Relaxed crystal structures

SmGaTe2 (P21/m), relaxed in r2SCAN+rVV10:
{"group": "P2_1/m", "cell": {"a": 6.169, "b": 4.362, "c": 8.722, "beta": 110.44}, "sites": [["Sm", "2e", 0.1294, 0.25, 0.2894], ["Ga", "2e", 0.2612, 0.25, 0.8087], ["Te", "2e", 0.7034, 0.25, 0.4251], ["Te", "2e", 0.727, 0.25, 0.9281]]}

SmGaTe2 (R-3m), relaxed in r2SCAN+rVV10:
{"group": "R-3m", "cell": {"a": 4.393, "c": 22.623}, "sites": [["Ga", "3a", 0, 0, 0], ["Sm", "3b", 0, 0, 0.5], ["Te", "6c", 0, 0, 0.2481]]}
